Relaxed structures: Cu(111) on Sn-ended CaSnO3(010) (orthorhombic perovskite structure)

The metal film is strained to fit the substrate, and the learned potential PET-MAD placed it. DFT then relaxed the substrate's upper half and the film's two nearest planes, with the rest of the film rigid.

The substrate's slab alone (32 Ca, 96 O and 32 Sn atoms), relaxed in r2SCAN+rVV10:
160
Lattice="5.4976 5.6703 0 -10.9951 11.3406 0 0 0 33.2763" pbc="T T F"
O -2.274 2.606 5.5
O -0.48 5.441 5.5
O 5.018 5.441 5.5
O -7.772 8.276 5.5
O -2.274 8.276 5.5
O -5.977 11.111 5.5
O -0.48 11.111 5.5
O -7.772 13.946 5.5
Ca -0.128 3.195 5.681
Ca -2.626 6.03 5.681
Ca 2.871 6.03 5.681
Ca -5.625 8.865 5.681
Ca -0.128 8.865 5.681
Ca -8.124 11.7 5.681
Ca -2.626 11.7 5.681
Ca -5.625 14.535 5.681
O 1.03 1.754 7.066
O -3.785 4.588 7.066
O 1.713 4.588 7.066
O -4.467 7.424 7.066
O 1.03 7.424 7.066
O -9.282 10.258 7.066
O -3.784 10.258 7.066
O -4.467 13.094 7.066
Sn 0.014 0.015 7.451
Sn 2.73 2.85 7.451
Sn -5.483 5.686 7.451
Sn 0.014 5.686 7.451
Sn -2.768 8.521 7.451
Sn 2.73 8.521 7.451
Sn -5.483 11.356 7.451
Sn -2.768 14.191 7.451
O -1.052 3.944 7.883
O -1.702 6.779 7.883
O 3.795 6.779 7.883
O -6.549 9.615 7.883
O -1.052 9.615 7.883
O -7.2 12.45 7.883
O -1.702 12.45 7.883
O -6.549 15.285 7.883
Ca -0.076 2.525 9.439
O 2.181 3.057 9.436
Ca -2.675 5.36 9.44
Ca 2.822 5.36 9.44
O -4.932 5.892 9.436
O 0.565 5.892 9.436
Ca -5.574 8.195 9.439
Ca -0.076 8.195 9.439
O -3.317 8.728 9.436
O 2.181 8.728 9.436
Ca -8.173 11.03 9.44
Ca -2.675 11.03 9.44
O -10.43 11.563 9.436
O -4.932 11.563 9.436
Ca -5.574 13.866 9.439
O -3.317 14.398 9.436
O -1.081 3.97 10.986
O -1.669 6.805 10.986
O 3.829 6.805 10.986
O -6.579 9.64 10.986
O -1.081 9.64 10.986
O -7.166 12.475 10.986
O -1.669 12.475 10.986
O -6.579 15.31 10.986
Sn 0.001 0 11.4
Sn 2.747 2.835 11.4
Sn -5.497 5.67 11.4
Sn 0.001 5.67 11.4
Sn -2.751 8.505 11.4
Sn 2.747 8.505 11.4
Sn -5.497 11.34 11.4
Sn -2.751 14.175 11.4
O 1.084 1.697 11.836
O -3.832 4.532 11.836
O 1.665 4.532 11.836
O -4.414 7.367 11.836
O 1.084 7.367 11.836
O -9.33 10.203 11.836
O -3.833 10.203 11.836
O -4.414 13.038 11.836
O -2.167 2.618 13.373
Ca 0.086 3.145 13.371
O -0.583 5.453 13.373
O 4.914 5.453 13.373
Ca -2.836 5.98 13.371
Ca 2.662 5.98 13.371
O -7.665 8.288 13.373
O -2.167 8.288 13.373
Ca -5.412 8.815 13.371
Ca 0.086 8.815 13.371
O -6.081 11.124 13.373
O -0.583 11.124 13.373
Ca -8.333 11.65 13.371
Ca -2.836 11.651 13.371
O -7.665 13.959 13.373
Ca -5.412 14.486 13.371
O 1.1 1.687 14.891
O -3.85 4.523 14.891
O 1.647 4.523 14.891
O -4.397 7.358 14.891
O 1.1 7.358 14.891
O -9.348 10.193 14.891
O -3.85 10.193 14.891
O -4.397 13.028 14.891
Sn -0.002 0.011 15.334
Sn -2.748 2.846 15.334
Sn 2.749 2.846 15.334
Sn -5.5 5.681 15.334
Sn -0.002 5.681 15.334
Sn -8.246 8.517 15.334
Sn -2.748 8.517 15.334
Sn -5.5 11.352 15.334
O -1.1 4 15.812
O -1.65 6.835 15.812
O 3.848 6.835 15.812
O -6.598 9.67 15.812
O -1.1 9.67 15.812
O -7.147 12.505 15.812
O -1.65 12.505 15.812
O -6.598 15.34 15.812
O 2.163 3.054 17.295
O -4.914 5.889 17.296
O 0.584 5.889 17.296
O -3.334 8.724 17.295
O 2.163 8.724 17.295
O -10.411 11.559 17.296
O -4.914 11.559 17.296
O -3.334 14.395 17.295
Ca -0.116 2.552 17.385
Ca -2.635 5.387 17.385
Ca 2.862 5.387 17.385
Ca -5.613 8.222 17.385
Ca -0.116 8.222 17.385
Ca -8.133 11.057 17.385
Ca -2.635 11.057 17.385
Ca -5.613 13.892 17.385
O -1.175 4.069 18.922
O -1.577 6.904 18.922
O 3.921 6.904 18.922
O -6.672 9.739 18.922
O -1.175 9.739 18.922
O -7.074 12.574 18.922
O -1.577 12.574 18.922
O -6.672 15.409 18.922
Sn 2.651 2.81 19.245
Sn -5.402 5.646 19.245
Sn 0.096 5.646 19.245
Sn -2.847 8.481 19.245
Sn 2.651 8.481 19.245
Sn -10.899 11.316 19.245
Sn -5.402 11.316 19.245
Sn -2.847 14.151 19.245
O 1.017 1.73 19.673
O -3.769 4.565 19.673
O 1.729 4.565 19.673
O -4.48 7.4 19.673
O 1.017 7.4 19.673
O -9.266 10.235 19.673
O -3.769 10.235 19.673
O -4.48 13.07 19.673

The strained film alone (84 Cu atoms), relaxed in r2SCAN+rVV10:
84
Lattice="5.4976 5.6703 0 -10.9951 11.3406 0 0 0 33.2763" pbc="T T F"
Cu -0.009 2.805 22.101
Cu -2.627 3.345 22.101
Cu 1.824 4.695 22.101
Cu -0.794 5.235 22.101
Cu -3.412 5.775 22.101
Cu -6.03 6.315 22.101
Cu 3.656 6.585 22.101
Cu 1.038 7.125 22.101
Cu -1.579 7.665 22.101
Cu -4.197 8.205 22.101
Cu -6.815 8.745 22.101
Cu 0.253 9.555 22.101
Cu -2.365 10.095 22.101
Cu -4.983 10.635 22.101
Cu -7.601 11.175 22.101
Cu -10.218 11.715 22.101
Cu -3.15 12.525 22.101
Cu -5.768 13.065 22.101
Cu -8.386 13.605 22.101
Cu -3.936 14.955 22.101
Cu -6.553 15.495 22.101
Cu 1.161 1.843 24.077
Cu -1.457 2.383 24.077
Cu 2.993 3.733 24.077
Cu 0.376 4.273 24.077
Cu -2.242 4.813 24.077
Cu -4.86 5.353 24.077
Cu 4.826 5.623 24.077
Cu 2.208 6.163 24.077
Cu -0.41 6.703 24.077
Cu -3.028 7.243 24.077
Cu -5.646 7.784 24.077
Cu 1.423 8.594 24.077
Cu -1.195 9.134 24.077
Cu -3.813 9.674 24.077
Cu -6.431 10.214 24.077
Cu -9.049 10.754 24.077
Cu -1.981 11.564 24.077
Cu -4.598 12.104 24.077
Cu -7.216 12.644 24.077
Cu -2.766 13.994 24.077
Cu -5.384 14.534 24.077
Cu -0.288 1.422 26.074
Cu 1.545 3.312 26.074
Cu -1.073 3.852 26.074
Cu -3.691 4.392 26.074
Cu 3.377 5.202 26.074
Cu 0.759 5.742 26.074
Cu -1.858 6.282 26.074
Cu -4.476 6.822 26.074
Cu -7.094 7.362 26.074
Cu 2.592 7.632 26.074
Cu -0.026 8.172 26.074
Cu -2.644 8.712 26.074
Cu -5.262 9.252 26.074
Cu -7.88 9.792 26.074
Cu -0.811 10.602 26.074
Cu -3.429 11.142 26.074
Cu -6.047 11.682 26.074
Cu -8.665 12.222 26.074
Cu -4.214 13.572 26.074
Cu -6.832 14.112 26.074
Cu -5 16.002 26.074
Cu 0.061 2.862 28.13
Cu -2.557 3.402 28.13
Cu 1.894 4.752 28.13
Cu -0.724 5.292 28.13
Cu -3.342 5.832 28.13
Cu -5.96 6.372 28.13
Cu 3.726 6.642 28.13
Cu 1.109 7.182 28.13
Cu -1.509 7.722 28.13
Cu -4.127 8.262 28.13
Cu -6.745 8.802 28.13
Cu 0.323 9.612 28.13
Cu -2.295 10.152 28.13
Cu -4.913 10.692 28.13
Cu -7.53 11.232 28.13
Cu -10.148 11.772 28.13
Cu -3.08 12.582 28.13
Cu -5.698 13.122 28.13
Cu -8.316 13.662 28.13
Cu -3.865 15.012 28.13
Cu -6.483 15.552 28.13
